Relaxed point defects in Li3BN2 (P42/mnm)

Each is one defect in a periodic cell, named by the atoms that it adds and removes. Nearby atoms may have rearranged, and its site needn't be the most stable one. Unless it was free, the lattice is the bulk crystal's, which may come from another functional.

One B vacancy (B15Li48N32, net moment 1 μB), relaxed in r2SCAN:
95
Lattice="0 0 10.3661 0 -9.263 -5.1831 9.263 0 5.1831" pbc="T T T"
Li 0 -4.632 -2.592
Li 2.231 -9.249 -1.328
Li 0.014 -7.033 -1.328
B 4.616 -9.262 0
N 0.948 -8.315 0
N 5.577 -8.324 0
Li 2.306 -6.957 0
Li 6.925 -6.925 0
N 3.683 -5.58 0
B 0.001 -4.647 0
B 4.632 -4.632 0
N 0.939 -3.686 0
Li 2.338 -2.338 0
Li 2.231 -9.249 1.328
Li 6.945 -9.178 1.312
Li 0.014 -7.033 1.328
Li 4.619 -6.939 1.312
Li 9.178 -6.945 1.312
Li 2.324 -4.644 1.312
Li 6.939 -4.619 1.312
Li 0.085 -2.318 1.312
Li 4.644 -2.324 1.312
Li 2.318 -0.085 1.312
Li 0 0 1.899
N 7.885 -7.885 2.562
B 2.298 -6.965 2.648
B 6.94 -6.94 2.585
N 5.992 -5.992 2.595
Li 0 -4.632 2.592
N 3.271 -3.271 2.595
B 2.323 -2.323 2.585
B 6.965 -2.298 2.648
N 1.378 -1.378 2.562
Li 4.632 0 2.592
N 3.25 -7.907 2.656
N 1.356 -6.013 2.656
Li 4.632 -4.632 2.655
N 7.907 -3.25 2.656
N 6.013 -1.356 2.656
Li 4.65 -6.955 3.901
Li 6.955 -4.65 3.901
Li 2.308 -4.613 3.901
Li 4.613 -2.308 3.901
N 0.503 -8.76 5.183
N 5.602 -8.331 5.183
Li 2.304 -6.959 5.183
Li 6.996 -6.996 5.183
N 3.684 -5.579 5.183
N 8.331 -5.602 5.183
B 4.632 -4.632 5.183
N 0.932 -3.661 5.183
N 5.579 -3.684 5.183
Li 2.267 -2.267 5.183
Li 6.959 -2.304 5.183
N 3.661 -0.932 5.183
N 8.76 -0.503 5.183
B 0 0 5.183
Li 4.65 -6.955 6.465
Li 6.955 -4.65 6.465
Li 2.308 -4.613 6.465
Li 4.613 -2.308 6.465
N 3.25 -7.907 7.71
B 2.298 -6.965 7.718
N 1.356 -6.013 7.71
Li 4.632 -4.632 7.711
N 7.907 -3.25 7.71
B 6.965 -2.298 7.718
N 6.013 -1.356 7.71
N 7.885 -7.885 7.805
B 6.94 -6.94 7.781
N 5.992 -5.992 7.771
N 3.271 -3.271 7.771
B 2.323 -2.323 7.781
N 1.378 -1.378 7.805
Li 4.632 0 7.775
Li 0 0 8.467
Li 9.249 -2.231 9.038
Li 7.033 -0.014 9.038
Li 6.945 -9.178 9.054
Li 4.619 -6.939 9.054
Li 9.178 -6.945 9.054
Li 2.324 -4.644 9.054
Li 6.939 -4.619 9.054
Li 0.085 -2.318 9.054
Li 4.644 -2.324 9.054
Li 2.318 -0.085 9.054
N 8.324 -5.577 10.366
B 9.262 -4.616 10.366
N 5.58 -3.683 10.366
Li 6.957 -2.306 10.366
N 3.686 -0.939 10.366
N 8.315 -0.948 10.366
B 4.647 -0.001 10.366
Li 9.249 -2.231 11.694
Li 7.033 -0.014 11.694
